Relaxed point defects in Y2ZrN3 (P-3m1)

Each is one defect in a periodic cell, named by the atoms that it adds and removes. Nearby atoms may have rearranged, and its site needn't be the most stable one. Unless it was free, the lattice is the bulk crystal's, which may come from another functional.

O in place of one N atom (N26OY18Zr9), relaxed in r2SCAN:
54
Lattice="10.0983 0 0 -5.0491 8.7454 0 5.0491 2.9151 8.3217" pbc="T T T"
Zr 3.369 0.005 0
Zr 6.729 0.005 0
Zr 1.689 2.915 0
Zr 5.049 2.915 0
Zr 8.409 2.915 0
Zr 0 5.83 0.01
Zr 3.369 5.825 0
Zr 6.729 5.825 0
N 1.676 0.968 1.269
N 5.049 0.971 1.26
N 8.422 0.968 1.269
N 0 3.878 1.272
N 3.365 3.887 1.26
N 6.733 3.887 1.26
N -1.691 6.806 1.272
N 1.691 6.806 1.272
N 5.049 6.81 1.269
Y 3.366 1.944 2.749
Y 6.732 1.944 2.749
Y 10.098 1.969 2.723
Y 5.049 4.858 2.749
Y 3.344 7.761 2.723
Y 6.754 7.761 2.723
Y 1.682 4.859 2.752
Y 8.416 4.859 2.752
Y 0 7.773 2.752
N 5.049 2.915 4.162
N 8.426 2.897 4.161
N 11.771 2.897 4.161
N 0 5.83 4.16
N 3.377 5.848 4.161
N 6.722 5.848 4.161
N 1.704 8.745 4.161
O 5.049 8.745 4.161
N 8.394 8.745 4.161
Y 3.367 3.886 5.569
Y 6.731 3.886 5.569
Y 10.098 3.887 5.573
Y 1.683 6.802 5.573
Y 5.049 6.776 5.598
Y 8.415 6.802 5.573
Y 0 9.718 5.569
Y 3.344 9.73 5.598
Y 6.754 9.73 5.598
N 5.049 4.868 7.049
N 1.691 10.684 7.049
N 8.407 10.684 7.049
N 8.414 4.858 7.062
N 11.782 4.858 7.062
N 3.373 7.778 7.052
N 6.725 7.778 7.052
N 10.098 7.775 7.062
N 5.049 10.681 7.052
Zr 5.049 2.915 8.312
